Relaxed surfaces of CaSrZrTiN4 (P4mm)

Miller indices refer to the conventional cell with roughly a = 3.9 Å, c = 7.8 Å. A slab's termination, or an adsorbate's site, needn't be the most stable one. Unless it was free, the lattice is the bulk crystal's, which may come from another functional.

A (001) slab (2 Ca, 8 N, 2 Sr, 2 Ti and 2 Zr atoms), relaxed in r2SCAN with the first 5 atoms held:
16
Lattice="3.9181 0 0 0 3.9181 0 0 0 28.9292" pbc="T T F"
Ti 1.959 1.959 11.369
N 1.959 1.959 13.18
Ca 0 0 13.307
Sr 1.959 1.959 15.622
N 0 0 15.764
Sr 1.959 1.959 7.561
N 0 0 7.853
Zr 0 0 9.882
N 1.959 0 10.743
N 0 1.959 10.743
Zr 0 0 17.797
N 1.959 0 18.669
N 0 1.959 18.669
Ti 1.959 1.959 19.304
Ca 0 0 21.094
N 1.959 1.959 21.1

A (110) slab (4 Ca, 16 N, 4 Sr, 4 Ti and 4 Zr atoms), relaxed in r2SCAN:
32
Lattice="5.541 0 0 0 7.9219 0 0 0 26.482" pbc="T T F"
N 0.878 3.531 7.99
Sr 5.513 1.074 8.977
Zr 2.607 3.125 8.989
Ti 0.129 4.728 9.234
N 2.721 1.191 9.316
N 0.257 6.584 9.345
Ca 2.654 6.754 9.435
N 4.176 4.057 10.32
N 1.486 4.139 10.522
Zr 0.033 3.222 11.835
Ca 0.038 6.728 11.831
Sr 2.806 1.106 11.911
N 0.026 1.22 11.857
Ti 2.842 4.708 11.866
N 2.856 6.52 11.896
N 4.209 4.01 13.223
N 1.439 4.01 13.259
Sr 0.036 1.106 14.571
N 2.797 1.22 14.625
Zr 2.804 3.222 14.647
Ti 0.071 4.708 14.616
N 0.085 6.52 14.586
Ca 2.808 6.728 14.651
N 4.256 4.139 15.96
N 1.405 4.057 16.162
Ca 5.425 6.754 17.047
N 3.028 6.584 17.137
N 5.492 1.191 17.166
Ti 2.9 4.728 17.248
Sr 2.742 1.074 17.505
Zr 5.377 3.125 17.493
N 3.648 3.531 18.492

A (100) slab (3 Ca, 12 N, 3 Sr, 3 Ti and 3 Zr atoms), relaxed in r2SCAN with the first 8 atoms held:
24
Lattice="3.9181 0 0 0 7.9219 0 0 0 25.1952" pbc="T T F"
N 0 1.171 11.618
Zr 0 3.208 11.618
N 1.959 4.064 11.618
Ca 0 6.636 11.618
Sr 1.959 1.029 13.577
N 0 4.064 13.577
Ti 1.959 4.698 13.577
N 1.959 6.509 13.577
N 1.959 3.999 7.62
Zr 0 3.093 7.663
N 0 1.161 8.047
Ca 0 6.755 8.087
N 0 3.971 9.586
Ti 1.959 4.627 9.555
N 1.959 6.475 9.583
Sr 1.959 1.098 9.703
Ca 0 6.641 15.532
Zr 0 3.268 15.614
N 1.959 4.082 15.552
N 0 1.217 15.667
N 1.959 6.578 17.023
Sr 1.959 1.011 17.33
Ti 1.959 4.834 17.378
N 0 4.143 17.568

A (101) slab (3 Ca, 12 N, 3 Sr, 3 Ti and 3 Zr atoms), relaxed in r2SCAN with the first 8 atoms held:
24
Lattice="3.9181 0 0 0 8.8379 0 0 0 25.2062" pbc="T T F"
Ca 0 4.211 11.212
N 0 1.038 11.828
Ti 1.959 1.606 12.109
N 0 6.413 12.301
N 1.959 3.229 12.912
Zr 0 8.239 13.204
N 1.959 0.169 13.584
Sr 1.959 5.417 13.994
N 0 3.026 8.244
Ca 0 5.829 8.276
Ti 1.959 3.292 8.681
N 0 8.019 9.13
N 1.959 4.999 9.421
Zr 0 1.098 9.597
N 1.959 1.934 10.035
Sr 1.959 7.241 10.593
Ca 0 2.428 14.673
N 0 8.14 15.347
Ti 1.959 8.817 15.664
N 1.959 1.729 16.028
N 0 4.756 16.011
Zr 0 6.708 16.79
Sr 1.959 3.767 17.234
N 1.959 7.282 17.226
